Relaxed structures from a DFT study of the Σ5 (310)[001] symmetric tilt grain boundary in diamond-cubic C

They can include metastable forms and reference structures, such as a clean host or a free molecule. Learned potentials proposed many of the starting structures, and made any amorphous part.

One form of the boundary (C72), relaxed in r2SCAN:
72
Lattice="3.56 0 0 0 5.6289 0 0 0 20.528" pbc="T T T"
C 1.593 2.541 0.282
C 2.476 5.34 0.292
C 3.374 0.844 0.839
C 0.695 3.656 0.862
C 2.491 1.979 1.393
C 1.58 4.775 1.421
C 0.692 0.285 1.962
C 3.365 3.083 2.012
C 1.626 1.444 2.496
C 2.463 4.199 2.56
C 3.314 5.322 3.063
C 0.729 2.528 3.161
C 2.477 0.833 3.59
C 1.567 3.709 3.74
C 0.629 4.895 4.212
C 0.092 1.613 4.256
C 1.322 0.576 4.6
C 2.238 3.391 5.111
C 2.931 2.08 5.499
C 3.468 4.428 5.455
C 1.993 0.894 5.97
C 1.083 3.647 6.121
C 2.831 5.342 6.55
C 0.246 2.507 6.648
C 1.097 1.385 7.151
C 1.934 4.258 7.215
C 0.195 0.268 7.699
C 2.868 3.1 7.749
C 1.98 1.961 8.29
C 1.069 4.794 8.318
C 2.865 0.842 8.849
C 0.186 3.659 8.872
C 1.084 2.526 9.419
C 1.967 5.356 9.429
C 0.197 1.407 9.987
C 2.854 4.222 9.987
C 1.967 3.088 10.546
C 1.084 0.289 10.556
C 2.865 1.973 11.126
C 0.186 4.784 11.103
C 1.98 0.854 11.685
C 1.069 3.65 11.657
C 2.868 5.344 12.226
C 0.195 2.546 12.276
C 1.097 1.429 12.824
C 1.934 4.185 12.76
C 0.246 0.307 13.327
C 2.831 3.101 13.425
C 1.083 4.796 13.854
C 1.993 1.92 14.004
C 2.931 0.734 14.476
C 3.468 4.015 14.52
C 2.238 5.053 14.864
C 1.322 2.238 15.375
C 0.092 1.201 15.719
C 0.629 3.549 15.763
C 1.567 4.735 16.234
C 2.477 1.982 16.385
C 0.729 0.287 16.814
C 3.314 3.122 16.912
C 2.463 4.244 17.415
C 1.626 1.37 17.479
C 0.692 2.529 18.013
C 3.365 5.361 17.963
C 2.491 0.835 18.581
C 1.58 3.668 18.554
C 3.374 1.97 19.136
C 0.695 4.787 19.113
C 1.593 0.273 19.693
C 2.476 3.103 19.683
C 0.706 1.407 20.251
C 3.363 4.222 20.251

One form of the boundary (C76), relaxed in r2SCAN:
76
Lattice="3.56 0 0 0 5.6289 0 0 0 21.5415" pbc="T T T"
C 1.331 1.972 0.101
C 0.449 4.787 0.101
C 3.124 0.279 0.671
C 2.216 3.093 0.671
C 0.447 1.409 1.23
C 1.333 4.224 1.23
C 3.101 2.533 1.799
C 2.239 5.347 1.799
C 1.36 0.845 2.342
C 0.42 3.659 2.342
C 2.217 1.963 2.946
C 3.123 4.777 2.946
C 0.522 0.303 3.459
C 1.258 3.117 3.459
C 3.209 1.382 4.056
C 2.131 4.197 4.056
C 0.377 2.568 4.625
C 1.403 5.383 4.625
C 2.67 0.616 5.209
C 2.67 3.43 5.209
C 1.403 2.568 5.793
C 0.377 5.383 5.793
C 2.131 1.382 6.363
C 3.209 4.197 6.363
C 1.258 0.303 6.959
C 0.522 3.117 6.959
C 3.123 1.963 7.473
C 2.217 4.777 7.473
C 0.42 0.845 8.077
C 1.36 3.659 8.077
C 2.239 2.533 8.62
C 3.101 5.347 8.62
C 1.333 1.409 9.189
C 0.447 4.224 9.189
C 2.216 0.279 9.748
C 3.124 3.093 9.748
C 0.449 1.972 10.317
C 1.331 4.787 10.317
C 3.111 0.842 10.872
C 2.229 3.657 10.872
C 1.344 2.536 11.441
C 0.436 5.35 11.441
C 2.228 1.405 12.001
C 3.113 4.219 12.001
C 1.321 0.282 12.569
C 0.459 3.096 12.569
C 3.14 1.97 13.113
C 2.2 4.784 13.113
C 0.437 0.851 13.717
C 1.343 3.666 13.717
C 2.302 2.512 14.23
C 3.038 5.326 14.23
C 1.429 1.432 14.826
C 0.351 4.247 14.826
C 2.157 0.246 15.396
C 3.183 3.061 15.396
C 0.89 2.199 15.98
C 0.89 5.013 15.98
C 3.183 0.246 16.564
C 2.157 3.061 16.564
C 0.351 1.432 17.134
C 1.429 4.247 17.134
C 3.038 2.512 17.73
C 2.302 5.326 17.73
C 1.343 0.851 18.243
C 0.437 3.666 18.243
C 2.2 1.97 18.847
C 3.14 4.784 18.847
C 0.459 0.282 19.391
C 1.321 3.096 19.391
C 3.113 1.405 19.959
C 2.228 4.219 19.959
C 0.436 2.536 20.519
C 1.344 5.35 20.519
C 2.229 0.842 21.088
C 3.111 3.657 21.088

The cleaved cell (C72), relaxed in r2SCAN:
72
Lattice="3.56 0 0 0 5.6289 0 0 0 33.528" pbc="T T F"
C 2.352 3.374 6.879
C 2.822 2.087 7.232
C 3.383 4.387 7.165
C 2.07 0.945 7.734
C 1.074 3.674 7.652
C 0.296 2.488 8.24
C 2.822 5.351 8.204
C 1.105 1.383 8.8
C 1.919 4.263 8.843
C 0.2 0.268 9.353
C 2.872 3.106 9.384
C 1.989 1.97 9.943
C 1.063 4.79 9.958
C 2.868 0.844 10.496
C 0.186 3.661 10.512
C 1.086 2.531 11.065
C 1.97 5.355 11.071
C 0.2 1.409 11.633
C 2.855 4.223 11.631
C 1.086 0.289 12.199
C 1.968 3.091 12.192
C 0.188 4.786 12.747
C 2.867 1.975 12.771
C 1.982 0.855 13.329
C 1.07 3.652 13.303
C 0.197 2.549 13.921
C 2.87 5.346 13.87
C 1.936 4.187 14.405
C 1.099 1.431 14.468
C 0.247 0.309 14.971
C 2.833 3.103 15.07
C 1.085 4.799 15.499
C 1.994 1.922 15.649
C 2.933 0.737 16.121
C 3.469 4.018 16.164
C 2.24 5.055 16.509
C 1.324 2.241 17.019
C 0.094 1.203 17.364
C 0.63 3.551 17.407
C 1.569 4.737 17.879
C 2.478 1.984 18.029
C 0.731 0.289 18.458
C 3.316 3.124 18.557
C 1.627 1.373 19.123
C 2.464 4.246 19.06
C 3.366 5.363 19.607
C 0.694 2.531 19.658
C 2.493 0.838 20.225
C 1.581 3.67 20.199
C 3.375 1.972 20.781
C 0.697 4.789 20.757
C 1.595 0.277 21.336
C 2.478 3.104 21.329
C 0.709 1.409 21.897
C 3.363 4.224 21.895
C 1.594 2.54 22.457
C 2.478 5.345 22.463
C 3.377 0.847 23.016
C 0.695 3.659 23.032
C 2.5 1.976 23.57
C 1.574 4.785 23.585
C 0.691 0.291 24.144
C 3.363 3.083 24.175
C 1.644 1.449 24.685
C 2.459 4.198 24.728
C 0.741 2.537 25.323
C 3.267 5.303 25.288
C 1.493 3.759 25.794
C 2.49 0.86 25.876
C 0.742 4.901 26.296
C 0.181 1.572 26.363
C 1.211 0.559 26.649

The cleaved cell (C72), relaxed in r2SCAN:
72
Lattice="3.56 0 0 0 5.6289 0 0 0 33.528" pbc="T T F"
C 2.862 5.016 6.832
C 2.496 0.746 7.045
C 1.884 4.132 7.25
C 0.62 4.896 7.561
C 3.497 1.441 7.68
C 1.198 0.692 7.84
C 2.298 3.432 8.509
C 2.903 2.085 8.862
C 0.008 4.436 8.895
C 1.942 0.925 9.332
C 1.128 3.65 9.516
C 2.838 5.353 9.925
C 0.254 2.503 10.018
C 1.09 1.386 10.533
C 1.958 4.259 10.606
C 0.191 0.279 11.084
C 2.882 3.103 11.13
C 1.987 1.965 11.67
C 1.076 4.798 11.698
C 2.869 0.847 12.233
C 0.198 3.66 12.253
C 1.092 2.529 12.801
C 1.972 5.36 12.812
C 0.203 1.411 13.37
C 2.861 4.224 13.368
C 1.089 0.292 13.939
C 1.975 3.09 13.928
C 2.872 1.975 14.509
C 0.192 4.787 14.485
C 1.075 3.652 15.039
C 1.986 0.856 15.067
C 2.874 5.345 15.608
C 0.202 2.548 15.659
C 1.94 4.186 16.142
C 1.103 1.431 16.207
C 0.251 0.308 16.709
C 2.837 3.102 16.808
C 1.089 4.797 17.237
C 1.999 1.921 17.387
C 2.937 0.735 17.859
C 3.473 4.016 17.902
C 2.243 5.053 18.246
C 1.327 2.238 18.758
C 0.098 1.201 19.102
C 0.634 3.548 19.145
C 1.572 4.734 19.616
C 2.481 1.98 19.768
C 0.734 0.286 20.195
C 3.318 3.12 20.294
C 2.467 4.243 20.796
C 1.631 1.368 20.864
C 3.371 5.362 21.342
C 0.695 2.527 21.395
C 1.58 3.666 21.933
C 2.499 0.831 21.969
C 3.379 1.966 22.521
C 0.698 4.79 22.49
C 1.602 0.27 23.088
C 2.476 3.1 23.06
C 0.723 1.404 23.637
C 3.352 4.226 23.612
C 1.603 2.541 24.191
C 2.489 5.327 24.228
C 0.65 3.698 24.729
C 3.396 0.816 24.778
C 2.587 1.922 25.335
C 1.554 4.783 25.373
C 0.802 0.378 25.844
C 3.364 3.108 25.923
C 1.553 1.52 26.343
C 2.113 3.819 26.411
C 1.083 2.807 26.696
